Relaxed structures from a DFT study of the etch step (*O)SiF3 + CF4(g) → *OCF3 + SiF4(g) (CF4 breaking the last Si-O back bond; once the site has reacted with 2 HF) on α-cristobalite SiO2(101) with 4.9 single silanols per nm²

They can include metastable forms, forms that only their symmetry keeps from distorting, and reference structures, such as a clean host or a free molecule. Many lattices were held, and may come from another functional. Learned potentials proposed many of the starting structures, and made any amorphous part.

A slab (1 C, 3 F, 17 H, 63 O and 31 Si atoms), relaxed in r2SCAN+rVV10 with the first 40 atoms held:
115
Lattice="12.8567 0 0 -2.0524 12.6918 0 0 0 22.5" pbc="T T F"
H 7.08 2.814 6
H 3.353 5.987 6
H -0.375 9.16 6
H 8.755 12.333 6
H 1.73 0.184 6.474
H 10.859 3.357 6.474
H 7.132 6.53 6.474
H 3.405 9.703 6.474
O 5.86 1.102 7.332
O 2.133 4.275 7.332
O 11.262 7.448 7.332
O 7.535 10.621 7.332
Si 6.589 2.542 7.355
Si 2.862 5.715 7.355
Si -0.866 8.888 7.355
Si 8.264 12.061 7.355
Si 2.254 0.294 7.843
O 9.266 0.518 7.774
Si 11.383 3.467 7.843
O 5.539 3.691 7.774
Si 7.656 6.64 7.843
O 1.812 6.864 7.774
Si 3.929 9.813 7.843
O 10.942 10.037 7.774
O 0 2.816 7.898
O 9.129 5.989 7.898
O 5.402 9.162 7.898
O 1.675 12.335 7.898
Si 5.232 0.017 8.345
O 2.383 1.84 8.29
Si 1.505 3.19 8.345
O 11.512 5.013 8.29
Si 10.634 6.363 8.345
O 7.785 8.186 8.29
Si 6.907 9.536 8.345
O 4.058 11.358 8.29
O 7.806 2.577 8.414
O 4.078 5.75 8.414
O 0.351 8.923 8.414
O 9.48 12.096 8.414
Si 9.106 1.721 8.847
Si 10.777 11.237 8.849
O 10.41 2.671 8.871
Si 5.379 4.892 8.854
O 6.679 5.85 8.863
Si 1.651 8.065 8.854
O 2.954 9.022 8.865
O -0.774 12.19 8.865
O 1.547 3.883 9.801
O 10.662 7.041 9.808
O 6.934 10.161 9.829
O 5.269 0.597 9.856
O 5.208 4.293 10.342
O 10.533 10.664 10.337
O 8.922 1.137 10.36
O 1.456 7.493 10.352
H 5.382 11.989 10.981
O 0.179 2.197 11.216
O 9.115 5.475 11.207
Si 9.963 6.853 11.243
Si 4.512 0.45 11.283
Si 0.896 3.649 11.252
O 5.436 8.559 11.332
Si 6.215 9.972 11.266
O 1.634 11.741 11.28
O 3.513 1.715 11.474
O 5.144 11.184 11.46
O -0.164 4.824 11.576
O 8.986 8.093 11.568
Si 9.53 1.491 11.82
Si 5.686 4.527 11.876
Si 1.922 7.711 11.891
Si 11.044 10.871 11.858
O -0.374 10.166 12.039
O 10.97 0.841 12.071
O 9.621 3.067 12.101
O 7.168 3.933 12.134
O 3.383 7.085 12.145
O 5.777 6.1 12.212
O -1.6 12.437 12.2
Si 12.531 1.148 12.346
Si 8.699 4.383 12.333
O 2.023 9.28 12.267
O 2.048 3.708 12.386
O 11.119 6.81 12.375
Si 4.929 7.461 12.42
O 7.376 10.041 12.392
Si 1.144 10.633 12.352
O 5.527 0.571 12.535
Si 3.345 2.782 12.69
Si -0.417 5.945 12.724
Si 8.7 9.181 12.741
H 4.119 12.556 12.675
O 8.47 0.748 12.841
O 4.642 3.738 12.825
O 0.853 6.939 12.835
O 9.968 10.184 12.852
O -0.096 1.796 13.819
O 8.959 5.006 13.811
O 1.294 11.335 13.815
O 5.098 8.032 13.923
H 0.819 1.768 14.142
O 2.974 2.004 14.074
H 9.874 4.971 14.131
O -0.79 5.219 14.136
O 8.355 8.425 14.139
C 8.558 0.598 14.166
H 5.996 8.211 14.233
H 3.486 1.209 14.268
H 8.746 7.558 14.298
H -0.339 4.395 14.352
F 7.617 12.64 14.544
H 1.307 10.759 14.584
F 5.455 12.582 14.601
F 8.551 1.782 14.805

A slab (3 F, 17 H, 63 O and 32 Si atoms), relaxed in r2SCAN+rVV10 with the first 40 atoms held:
115
Lattice="12.8567 0 0 -2.0524 12.6918 0 0 0 25" pbc="T T F"
H 7.08 2.814 6
H 3.353 5.987 6
H -0.375 9.16 6
H 8.755 12.333 6
H 1.73 0.184 6.474
H 10.859 3.357 6.474
H 7.132 6.53 6.474
H 3.405 9.703 6.474
O 5.86 1.102 7.332
O 2.133 4.275 7.332
O 11.262 7.448 7.332
O 7.535 10.621 7.332
Si 6.589 2.542 7.355
Si 2.862 5.715 7.355
Si -0.866 8.888 7.355
Si 8.264 12.061 7.355
Si 2.254 0.295 7.843
O 9.267 0.518 7.774
Si 11.383 3.467 7.843
O 5.539 3.691 7.774
Si 7.656 6.64 7.843
O 1.812 6.864 7.774
Si 3.929 9.813 7.843
O 10.941 10.037 7.774
O 0 2.816 7.898
O 9.129 5.989 7.898
O 5.402 9.162 7.898
O 1.675 12.335 7.898
Si 5.232 0.017 8.345
O 2.383 1.84 8.29
Si 1.505 3.19 8.345
O 11.512 5.013 8.29
Si 10.634 6.363 8.345
O 7.785 8.186 8.29
Si 6.907 9.536 8.345
O 4.058 11.358 8.29
O 7.806 2.577 8.414
O 4.078 5.75 8.414
O 0.351 8.923 8.414
O 9.481 12.096 8.414
Si 9.106 1.719 8.85
O 10.408 2.672 8.868
Si 5.378 4.892 8.852
O 6.679 5.85 8.862
Si 1.651 8.065 8.854
O 2.954 9.022 8.865
Si 10.777 11.237 8.85
O -0.774 12.189 8.864
O 1.544 3.873 9.805
O 10.671 7.053 9.802
O 6.942 10.153 9.832
O 5.257 0.601 9.853
O 5.204 4.296 10.341
O 10.528 10.675 10.341
O 8.925 1.13 10.361
O 1.454 7.495 10.353
H 5.466 12.034 10.957
O 0.137 2.21 11.219
O 9.076 5.531 11.191
Si 9.959 6.884 11.233
Si 4.514 0.433 11.286
Si 0.883 3.647 11.252
Si 6.222 9.99 11.271
O 1.599 11.745 11.261
O 5.402 8.604 11.35
O 5.194 11.244 11.445
O 3.555 1.715 11.522
O -0.163 4.837 11.569
O 8.999 8.138 11.55
Si 9.491 1.527 11.837
Si 5.682 4.55 11.871
Si 1.91 7.719 11.893
Si 11.027 10.893 11.865
O 9.635 3.12 12.018
O 10.923 0.856 12.119
O 7.164 3.955 12.128
O -0.396 10.183 12.053
O 5.775 6.129 12.184
O 3.372 7.098 12.155
O -1.63 12.461 12.205
Si 8.698 4.413 12.301
O 2.005 9.291 12.263
Si 12.489 1.168 12.357
O 2.037 3.694 12.385
O 11.107 6.817 12.371
Si 4.916 7.479 12.425
O 7.369 10.047 12.408
Si 1.126 10.644 12.35
O 5.57 0.436 12.513
H 4.097 12.346 12.523
Si 3.351 2.802 12.712
Si -0.427 5.951 12.719
Si 8.701 9.195 12.746
O 4.635 3.777 12.83
O 0.838 6.95 12.836
O 8.431 0.925 12.898
O 9.954 10.213 12.867
O -0.115 1.829 13.822
O 8.974 4.995 13.794
O 1.29 11.35 13.809
O 5.093 8.026 13.935
H 0.8 1.793 14.144
O 2.985 2.046 14.109
H 9.897 4.983 14.091
O -0.808 5.214 14.123
O 8.365 8.416 14.132
H 5.99 8.202 14.246
H 3.5 1.258 14.323
H -0.384 4.37 14.319
H 8.766 7.554 14.288
Si 7.93 0.897 14.41
H 1.397 10.777 14.572
F 6.942 2.069 14.729
F 5.163 12.224 14.701
F 9.147 1.027 15.393

A slab (1 C, 7 F, 17 H, 63 O and 32 Si atoms), relaxed in r2SCAN+rVV10 with the first 40 atoms held:
120
Lattice="12.8567 0 0 -2.0524 12.6918 0 0 0 25" pbc="T T F"
H 7.08 2.814 6
H 3.353 5.987 6
H -0.375 9.16 6
H 8.755 12.333 6
H 1.73 0.184 6.474
H 10.859 3.357 6.474
H 7.132 6.53 6.474
H 3.405 9.703 6.474
O 5.86 1.102 7.332
O 2.133 4.275 7.332
O 11.262 7.448 7.332
O 7.535 10.621 7.332
Si 6.589 2.542 7.355
Si 2.862 5.715 7.355
Si -0.866 8.888 7.355
Si 8.264 12.061 7.355
Si 2.254 0.295 7.843
O 9.267 0.518 7.774
Si 11.383 3.467 7.843
O 5.539 3.691 7.774
Si 7.656 6.64 7.843
O 1.812 6.864 7.774
Si 3.929 9.813 7.843
O 10.941 10.037 7.774
O 0 2.816 7.898
O 9.129 5.989 7.898
O 5.402 9.162 7.898
O 1.675 12.335 7.898
Si 5.232 0.017 8.345
O 2.383 1.84 8.29
Si 1.505 3.19 8.345
O 11.512 5.013 8.29
Si 10.634 6.363 8.345
O 7.785 8.186 8.29
Si 6.907 9.536 8.345
O 4.058 11.358 8.29
O 7.806 2.577 8.414
O 4.078 5.75 8.414
O 0.351 8.923 8.414
O 9.481 12.096 8.414
Si 5.372 4.889 8.85
Si 10.778 11.238 8.846
Si 9.104 1.718 8.855
O 10.408 2.674 8.868
O 6.682 5.839 8.867
Si 1.653 8.066 8.85
O 2.956 9.025 8.871
O -0.773 12.19 8.867
O 5.266 0.644 9.827
O 1.545 3.865 9.81
O 10.686 7.003 9.826
O 6.901 10.169 9.832
O 5.131 4.287 10.329
O 10.552 10.645 10.33
O 8.934 1.152 10.369
O 1.481 7.5 10.353
O 1.808 11.642 11.245
Si 4.621 0.389 11.282
O 0.231 2.152 11.25
Si 0.949 3.603 11.283
O 9.228 5.393 11.277
Si 10.06 6.78 11.293
O 5.704 8.293 11.253
Si 6.281 9.809 11.28
O 3.541 1.546 11.599
O 9.054 7.996 11.627
O -0.098 4.772 11.662
O 5.048 10.815 11.654
Si 9.537 1.409 11.845
Si 5.709 4.379 11.836
H 4.208 10.355 11.795
Si -1.744 10.829 11.834
O 7.203 3.761 11.88
Si 2.019 7.686 11.869
O 10.994 0.754 12.015
O 3.491 7.055 12.045
O -0.287 10.132 11.963
O 9.647 2.979 12.218
O -1.553 12.389 12.205
Si 12.54 1.086 12.342
Si 8.676 4.277 12.297
O 5.831 5.91 12.323
O 2.149 9.261 12.267
Si 1.22 10.593 12.321
H 4.437 12.523 12.288
O 5.753 0.451 12.434
O 2.144 3.642 12.372
O 11.228 6.754 12.409
Si 5.049 7.318 12.383
O 7.471 9.992 12.36
Si 3.385 2.677 12.748
O 4.737 3.559 12.831
Si -0.286 5.922 12.797
O 0.969 6.942 12.839
Si 8.785 9.131 12.751
O 10.08 10.1 12.843
O 8.553 0.69 12.928
O -0.173 1.711 13.834
O 8.723 4.948 13.781
O 5.173 7.999 13.845
O 1.312 11.336 13.768
H 0.731 1.829 14.165
O 2.98 1.972 14.159
H 6.06 8.176 14.184
O 8.421 8.44 14.179
H 3.367 1.103 14.326
O -0.404 5.285 14.277
Si 8.077 0.974 14.424
H 11.99 4.447 14.37
H 8.876 7.621 14.402
F 7.301 2.343 14.544
H 8.281 4.458 14.482
H 1.09 10.832 14.554
F 9.219 11.891 14.897
F 5.116 12.506 14.944
F -1.501 11.73 15.237
F 9.301 1.114 15.399
C 10.158 11.791 15.821
F 9.967 10.687 16.528
F 12.17 0.15 16.621

A slab (1 C, 7 F, 17 H, 63 O and 32 Si atoms), relaxed in r2SCAN+rVV10 with the first 40 atoms held:
120
Lattice="12.8567 0 0 -2.0524 12.6918 0 0 0 25" pbc="T T F"
H 7.08 2.814 6
H 3.353 5.987 6
H -0.375 9.16 6
H 8.755 12.333 6
H 1.73 0.184 6.474
H 10.859 3.357 6.474
H 7.132 6.53 6.474
H 3.405 9.703 6.474
O 5.86 1.102 7.332
O 2.133 4.275 7.332
O 11.262 7.448 7.332
O 7.535 10.621 7.332
Si 6.589 2.542 7.355
Si 2.862 5.715 7.355
Si -0.866 8.888 7.355
Si 8.264 12.061 7.355
Si 2.254 0.295 7.843
O 9.267 0.518 7.774
Si 11.383 3.467 7.843
O 5.539 3.691 7.774
Si 7.656 6.64 7.843
O 1.812 6.864 7.774
Si 3.929 9.813 7.843
O 10.941 10.037 7.774
O 0 2.816 7.898
O 9.129 5.989 7.898
O 5.402 9.162 7.898
O 1.675 12.335 7.898
Si 5.232 0.017 8.345
O 2.383 1.84 8.29
Si 1.505 3.19 8.345
O 11.512 5.013 8.29
Si 10.634 6.363 8.345
O 7.785 8.186 8.29
Si 6.907 9.536 8.345
O 4.058 11.358 8.29
O 7.806 2.577 8.414
O 4.078 5.75 8.414
O 0.351 8.923 8.414
O 9.481 12.096 8.414
Si 9.102 1.719 8.85
Si 10.776 11.237 8.846
O 10.409 2.671 8.872
Si 5.373 4.888 8.855
O 6.683 5.838 8.866
Si 1.653 8.065 8.85
O 2.955 9.022 8.867
O -0.773 12.187 8.868
O 5.252 0.63 9.838
O 1.589 3.914 9.781
O 10.693 6.985 9.833
O 6.896 10.186 9.828
O 5.158 4.29 10.343
O 1.473 7.485 10.346
O 10.525 10.653 10.329
O 8.922 1.15 10.367
O 0.525 2.048 11.183
O 5.778 8.24 11.208
Si 4.658 0.335 11.313
Si 1.069 3.569 11.259
O 9.331 5.282 11.276
Si 10.12 6.696 11.311
Si 6.333 9.764 11.28
O 1.846 11.589 11.27
O 3.584 1.479 11.707
O -0.075 4.626 11.683
O 9.09 7.872 11.7
O 5.117 10.766 11.706
O 11.177 0.833 11.755
Si 9.668 1.35 11.777
Si 5.763 4.363 11.844
O -0.266 10.052 11.849
Si -1.718 10.763 11.819
O 7.256 3.747 11.868
Si 2.041 7.623 11.857
O 3.534 7.023 11.969
Si -0.165 1.055 12.256
O 9.645 2.866 12.308
O 2.275 3.693 12.321
Si 8.735 4.207 12.318
Si 5.081 7.297 12.336
O 2.134 9.179 12.316
O 7.544 9.909 12.342
Si 1.219 10.516 12.298
O -1.497 12.306 12.256
H 4.562 12.574 12.266
O 5.817 0.408 12.438
O 5.867 5.89 12.353
O 11.315 6.68 12.396
H 4.515 10.392 12.364
Si 3.45 2.682 12.782
Si -0.235 5.804 12.796
O 1.043 6.797 12.819
Si 8.838 9.049 12.782
O 10.14 10.011 12.844
O 8.867 0.37 12.857
O 4.834 3.511 12.854
O -0.106 1.752 13.728
O 8.784 4.915 13.783
O 5.159 8.049 13.774
O 1.2 11.247 13.752
C 9.316 0.053 14.073
H 0.776 1.776 14.133
F 8.48 12.176 14.069
O 2.942 2.117 14.221
H 6.035 8.177 14.161
O 8.457 8.412 14.231
H -0.438 4.19 14.304
O -0.428 5.153 14.264
H 8.872 7.574 14.461
H 0.937 10.726 14.514
H 3.389 1.361 14.618
H 8.739 4.346 14.556
F 6.43 11.863 14.647
F 3.899 11.244 14.76
F 9.393 1.129 14.883
F 6.548 1.083 15.113
Si 3.798 12.501 15.676
F 4.33 0.164 15.883
F 4.405 12.155 17.073

A slab (1 C, 7 F, 17 H, 63 O and 32 Si atoms), relaxed in r2SCAN+rVV10 with the first 40 atoms held:
120
Lattice="12.8567 0 0 -2.0524 12.6918 0 0 0 25" pbc="T T F"
H 7.08 2.814 6
H 3.353 5.987 6
H -0.375 9.16 6
H 8.755 12.333 6
H 1.73 0.184 6.474
H 10.859 3.357 6.474
H 7.132 6.53 6.474
H 3.405 9.703 6.474
O 5.86 1.102 7.332
O 2.133 4.275 7.332
O 11.262 7.448 7.332
O 7.535 10.621 7.332
Si 6.589 2.542 7.355
Si 2.862 5.715 7.355
Si -0.866 8.888 7.355
Si 8.264 12.061 7.355
Si 2.254 0.295 7.843
O 9.267 0.518 7.774
Si 11.383 3.467 7.843
O 5.539 3.691 7.774
Si 7.656 6.64 7.843
O 1.812 6.864 7.774
Si 3.929 9.813 7.843
O 10.941 10.037 7.774
O 0 2.816 7.898
O 9.129 5.989 7.898
O 5.402 9.162 7.898
O 1.675 12.335 7.898
Si 5.232 0.017 8.345
O 2.383 1.84 8.29
Si 1.505 3.19 8.345
O 11.512 5.013 8.29
Si 10.634 6.363 8.345
O 7.785 8.186 8.29
Si 6.907 9.536 8.345
O 4.058 11.358 8.29
O 7.806 2.577 8.414
O 4.078 5.75 8.414
O 0.351 8.923 8.414
O 9.481 12.096 8.414
Si 9.104 1.719 8.849
Si 5.38 4.894 8.847
O 10.408 2.669 8.868
O 6.679 5.852 8.86
Si 1.65 8.064 8.853
O 2.953 9.022 8.862
Si 10.777 11.236 8.852
O -0.778 12.193 8.862
O 1.535 3.849 9.817
O 10.666 7.061 9.8
O 6.967 10.156 9.827
O 5.251 0.612 9.857
O 5.216 4.294 10.333
O 1.463 7.469 10.341
O 10.539 10.671 10.343
O 8.902 1.122 10.357
H 5.575 12.088 10.868
O 9.063 5.574 11.207
Si 9.961 6.916 11.237
O 1.538 11.754 11.183
Si 4.496 0.409 11.283
O 0.064 2.241 11.251
Si 0.866 3.647 11.267
O 5.36 8.675 11.342
Si 6.233 10.024 11.259
O 5.264 11.331 11.389
O 3.604 1.718 11.608
O -0.138 4.873 11.581
O 9.005 8.171 11.558
Si 9.454 1.557 11.831
Si 5.699 4.602 11.849
O 9.637 3.15 11.943
Si 1.922 7.746 11.874
Si 11.024 10.909 11.871
O 10.864 0.853 12.135
O 7.167 3.987 12.137
O 5.802 6.19 12.109
O -0.408 10.2 12.098
O 3.38 7.122 12.16
O 2.022 9.33 12.156
O -1.663 12.484 12.185
Si 8.708 4.433 12.294
Si 1.121 10.664 12.323
H 4.166 12.249 12.342
Si 12.433 1.171 12.369
O 2.018 3.647 12.403
O 11.112 6.842 12.371
Si 4.924 7.518 12.406
O 7.358 10.062 12.412
O 5.542 0.246 12.519
Si -0.411 5.995 12.722
Si 3.385 2.852 12.75
O 4.633 3.874 12.819
O 0.848 6.999 12.833
Si 8.698 9.226 12.753
O 8.351 1.046 12.9
O 9.948 10.239 12.873
O 9.001 4.944 13.805
O 1.262 11.298 13.806
O -0.19 1.792 13.853
O 5.134 8.032 13.921
H 2.084 11.769 13.986
H 9.929 4.947 14.091
O -0.794 5.272 14.134
O 8.341 8.469 14.146
H 0.684 1.665 14.245
O 3.12 2.192 14.212
H 6.038 8.189 14.226
Si 7.736 1.066 14.369
H -0.294 4.491 14.395
H 8.878 7.722 14.428
F 6.523 2.053 14.524
H 3.896 1.972 14.736
F 8.37 11.989 14.654
F 5.203 12.321 14.772
F 8.814 1.532 15.412
C 8.773 11.839 15.914
F 9.678 10.874 15.969
F 11.358 0.277 16.345
F 7.733 11.518 16.667

A slab (1 C, 7 F, 17 H, 63 O and 32 Si atoms), relaxed in r2SCAN+rVV10 with the first 40 atoms held:
120
Lattice="12.8567 0 0 -2.0524 12.6918 0 0 0 25" pbc="T T F"
H 7.08 2.814 6
H 3.353 5.987 6
H -0.375 9.16 6
H 8.755 12.333 6
H 1.73 0.184 6.474
H 10.859 3.357 6.474
H 7.132 6.53 6.474
H 3.405 9.703 6.474
O 5.86 1.102 7.332
O 2.133 4.275 7.332
O 11.262 7.448 7.332
O 7.535 10.621 7.332
Si 6.589 2.542 7.355
Si 2.862 5.715 7.355
Si -0.866 8.888 7.355
Si 8.264 12.061 7.355
Si 2.254 0.295 7.843
O 9.267 0.518 7.774
Si 11.383 3.467 7.843
O 5.539 3.691 7.774
Si 7.656 6.64 7.843
O 1.812 6.864 7.774
Si 3.929 9.813 7.843
O 10.941 10.037 7.774
O 0 2.816 7.898
O 9.129 5.989 7.898
O 5.402 9.162 7.898
O 1.675 12.335 7.898
Si 5.232 0.017 8.345
O 2.383 1.84 8.29
Si 1.505 3.19 8.345
O 11.512 5.013 8.29
Si 10.634 6.363 8.345
O 7.785 8.186 8.29
Si 6.907 9.536 8.345
O 4.058 11.358 8.29
O 7.806 2.577 8.414
O 4.078 5.75 8.414
O 0.351 8.923 8.414
O 9.481 12.096 8.414
Si 9.105 1.719 8.851
O 10.408 2.671 8.869
Si 5.378 4.892 8.851
O 6.678 5.849 8.861
Si 1.651 8.064 8.854
O 2.953 9.022 8.863
Si 10.778 11.237 8.853
O -0.776 12.192 8.863
O 5.254 0.615 9.849
O 1.534 3.874 9.804
O 10.676 7.054 9.8
O 6.946 10.151 9.833
O 5.198 4.289 10.336
O 8.915 1.132 10.365
O 1.461 7.488 10.352
O 10.549 10.681 10.35
H 5.514 12.046 10.895
O 0.09 2.247 11.229
O 9.054 5.564 11.194
Si 9.953 6.908 11.227
O 1.579 11.744 11.213
Si 4.493 0.429 11.271
Si 0.863 3.67 11.25
O 5.367 8.631 11.342
Si 6.218 9.999 11.268
O 5.225 11.287 11.423
O 3.542 1.71 11.541
O 9.006 8.176 11.522
O -0.164 4.878 11.562
Si 9.463 1.552 11.844
Si 5.67 4.56 11.865
Si 1.906 7.741 11.892
Si 11.016 10.926 11.883
O 9.619 3.146 11.994
O 10.888 0.878 12.15
O 7.153 3.974 12.128
O -0.406 10.238 12.126
O 5.761 6.144 12.152
O 3.362 7.119 12.185
O 2.012 9.321 12.213
O -1.66 12.5 12.202
Si 8.686 4.438 12.296
Si 1.131 10.668 12.349
Si 12.456 1.201 12.37
O 2.024 3.707 12.376
O 11.091 6.84 12.375
Si 4.912 7.494 12.419
O 7.351 10.039 12.418
H 4.157 12.371 12.415
O 5.547 0.392 12.504
Si 3.334 2.816 12.713
Si -0.435 5.984 12.719
Si 8.698 9.205 12.74
O 4.621 3.789 12.824
O 0.824 6.991 12.837
O 8.385 0.98 12.909
O 9.931 10.245 12.87
O -0.141 1.859 13.834
O 8.971 5.003 13.794
O 1.296 11.323 13.831
O 5.146 8.029 13.926
O 2.956 2.084 14.119
H 9.896 4.99 14.086
O -0.815 5.24 14.119
O 8.38 8.388 14.108
H 0.773 1.82 14.157
H 6.063 8.113 14.22
H 2.169 11.27 14.231
H 3.443 1.284 14.348
H -0.371 4.411 14.331
H 8.826 7.549 14.265
Si 7.833 1.052 14.404
F 6.885 2.276 14.635
F 4.988 12.435 14.755
F 9.024 1.173 15.419
F 6.637 10.334 15.45
F 4.753 10.049 16.481
C 6.063 9.871 16.55
F 6.326 8.576 16.669
F 6.541 10.516 17.604

A slab (1 C, 7 F, 17 H, 63 O and 32 Si atoms), relaxed in r2SCAN+rVV10 with the first 40 atoms held:
120
Lattice="12.8567 0 0 -2.0524 12.6918 0 0 0 25" pbc="T T F"
H 7.08 2.814 6
H 3.353 5.987 6
H -0.375 9.16 6
H 8.755 12.333 6
H 1.73 0.184 6.474
H 10.859 3.357 6.474
H 7.132 6.53 6.474
H 3.405 9.703 6.474
O 5.86 1.102 7.332
O 2.133 4.275 7.332
O 11.262 7.448 7.332
O 7.535 10.621 7.332
Si 6.589 2.542 7.355
Si 2.862 5.715 7.355
Si -0.866 8.888 7.355
Si 8.264 12.061 7.355
Si 2.254 0.295 7.843
O 9.267 0.518 7.774
Si 11.383 3.467 7.843
O 5.539 3.691 7.774
Si 7.656 6.64 7.843
O 1.812 6.864 7.774
Si 3.929 9.813 7.843
O 10.941 10.037 7.774
O 0 2.816 7.898
O 9.129 5.989 7.898
O 5.402 9.162 7.898
O 1.675 12.335 7.898
Si 5.232 0.017 8.345
O 2.383 1.84 8.29
Si 1.505 3.19 8.345
O 11.512 5.013 8.29
Si 10.634 6.363 8.345
O 7.785 8.186 8.29
Si 6.907 9.536 8.345
O 4.058 11.358 8.29
O 7.806 2.577 8.414
O 4.078 5.75 8.414
O 0.351 8.923 8.414
O 9.481 12.096 8.414
Si 5.372 4.889 8.849
Si 9.105 1.72 8.854
O 10.408 2.675 8.867
O 6.681 5.838 8.867
Si 1.652 8.066 8.85
O 2.956 9.025 8.872
Si 10.778 11.238 8.852
O -0.771 12.188 8.867
O 5.257 0.631 9.834
O 1.556 3.871 9.805
O 10.702 6.999 9.825
O 6.897 10.162 9.835
O 5.124 4.288 10.328
O 1.471 7.494 10.349
O 10.549 10.677 10.35
O 8.938 1.164 10.371
O 0.225 2.138 11.2
O 5.657 8.294 11.236
Si 4.597 0.383 11.285
Si 0.936 3.594 11.263
O 9.192 5.413 11.254
Si 10.052 6.784 11.281
Si 6.255 9.803 11.273
O 1.771 11.641 11.256
O 3.52 1.547 11.591
O -0.122 4.756 11.631
O 9.068 8.025 11.583
O 5.032 10.825 11.637
H 4.182 10.377 11.745
Si 5.689 4.386 11.84
Si 9.522 1.438 11.851
O 7.183 3.771 11.896
Si 1.985 7.672 11.874
Si 11.078 10.852 11.87
O -0.324 10.154 12.009
O 10.981 0.796 12.051
O 3.459 7.049 12.063
O 9.624 3.008 12.229
Si 12.533 1.124 12.344
Si 8.654 4.307 12.295
O 5.805 5.918 12.325
O 2.106 9.247 12.274
Si 1.196 10.589 12.341
O -1.584 12.409 12.267
H 4.423 12.55 12.301
O 5.72 0.453 12.446
O 2.116 3.635 12.37
O 11.203 6.734 12.413
Si 5.019 7.324 12.381
O 7.434 9.963 12.367
Si 3.363 2.676 12.742
Si 8.76 9.113 12.742
O 4.711 3.563 12.828
Si -0.318 5.886 12.786
O 0.932 6.918 12.83
O 8.524 0.712 12.919
O 10.023 10.128 12.865
O -0.139 1.848 13.79
O 8.7 5.019 13.76
O 5.154 8.02 13.836
O 1.328 11.316 13.795
O 8.408 8.341 14.131
H 0.761 1.85 14.152
O 2.959 1.97 14.154
O -0.465 5.203 14.241
H 6.046 8.18 14.17
H 3.36 1.11 14.331
H -0.594 4.248 14.273
H 8.794 7.465 14.256
Si 8.13 0.984 14.439
H 8.346 4.511 14.497
F 7.384 2.364 14.614
H 1.383 10.758 14.575
F 5.167 12.531 14.988
F 8.107 11.052 15.121
F 9.409 1.091 15.346
F 9.956 12.168 15.285
C 9.167 11.292 15.887
F 9.832 10.166 16.092
F 8.764 11.782 17.049

A slab (1 C, 7 F, 17 H, 63 O and 32 Si atoms), relaxed in r2SCAN+rVV10 with the first 40 atoms held:
120
Lattice="12.8567 0 0 -2.0524 12.6918 0 0 0 25" pbc="T T F"
H 7.08 2.814 6
H 3.353 5.987 6
H -0.375 9.16 6
H 8.755 12.333 6
H 1.73 0.184 6.474
H 10.859 3.357 6.474
H 7.132 6.53 6.474
H 3.405 9.703 6.474
O 5.86 1.102 7.332
O 2.133 4.275 7.332
O 11.262 7.448 7.332
O 7.535 10.621 7.332
Si 6.589 2.542 7.355
Si 2.862 5.715 7.355
Si -0.866 8.888 7.355
Si 8.264 12.061 7.355
Si 2.254 0.295 7.843
O 9.267 0.518 7.774
Si 11.383 3.467 7.843
O 5.539 3.691 7.774
Si 7.656 6.64 7.843
O 1.812 6.864 7.774
Si 3.929 9.813 7.843
O 10.941 10.037 7.774
O 0 2.816 7.898
O 9.129 5.989 7.898
O 5.402 9.162 7.898
O 1.675 12.335 7.898
Si 5.232 0.017 8.345
O 2.383 1.84 8.29
Si 1.505 3.19 8.345
O 11.512 5.013 8.29
Si 10.634 6.363 8.345
O 7.785 8.186 8.29
Si 6.907 9.536 8.345
O 4.058 11.358 8.29
O 7.806 2.577 8.414
O 4.078 5.75 8.414
O 0.351 8.923 8.414
O 9.481 12.096 8.414
Si 10.778 11.238 8.846
Si 9.104 1.718 8.856
O 10.408 2.674 8.868
Si 5.372 4.889 8.85
O 6.682 5.839 8.867
Si 1.653 8.066 8.85
O 2.956 9.025 8.871
O -0.773 12.19 8.867
O 5.264 0.644 9.827
O 1.547 3.864 9.81
O 10.686 7.001 9.827
O 6.9 10.169 9.832
O 5.129 4.288 10.33
O 10.555 10.649 10.331
O 8.936 1.153 10.37
O 1.48 7.498 10.351
O 0.221 2.152 11.243
O 5.694 8.296 11.25
O 1.806 11.644 11.25
Si 4.618 0.392 11.282
Si 0.942 3.602 11.278
O 9.223 5.393 11.276
Si 10.058 6.779 11.293
Si 6.276 9.81 11.278
O 3.536 1.548 11.597
O 9.053 7.997 11.626
O -0.104 4.773 11.652
O 5.046 10.821 11.651
Si 9.531 1.411 11.849
Si 5.703 4.382 11.838
H 4.205 10.363 11.788
Si -1.746 10.833 11.838
O 7.196 3.763 11.885
Si 2.012 7.684 11.87
O 10.988 0.759 12.03
O 3.485 7.054 12.049
O -0.29 10.138 11.972
O 9.638 2.981 12.224
O -1.559 12.394 12.21
Si 12.536 1.092 12.343
Si 8.67 4.281 12.3
O 5.825 5.914 12.323
O 2.144 9.259 12.265
Si 1.22 10.593 12.326
H 4.438 12.535 12.285
O 5.75 0.459 12.434
O 2.133 3.639 12.373
O 11.224 6.753 12.411
Si 5.043 7.321 12.383
O 7.466 9.989 12.36
Si 3.377 2.678 12.747
O 4.727 3.563 12.831
Si -0.292 5.915 12.795
O 0.96 6.941 12.837
Si 8.781 9.13 12.75
O 10.074 10.102 12.843
O 8.54 0.69 12.925
O -0.16 1.728 13.831
O 8.716 4.96 13.78
O 5.168 8.007 13.843
O 1.322 11.333 13.774
H 0.748 1.815 14.161
O 2.971 1.97 14.157
H 6.057 8.178 14.182
O 8.418 8.44 14.179
H 3.359 1.101 14.322
H 12.108 4.364 14.336
O -0.415 5.264 14.267
Si 8.071 0.968 14.424
H 8.881 7.627 14.408
H 8.3 4.462 14.49
F 7.313 2.346 14.558
H 1.103 10.825 14.56
F 9.24 11.876 14.914
F 5.097 12.509 14.939
F -1.475 11.689 15.209
F 9.301 1.083 15.394
C 10.196 11.746 15.816
F 10.009 10.628 16.503
F 12.233 0.088 16.641
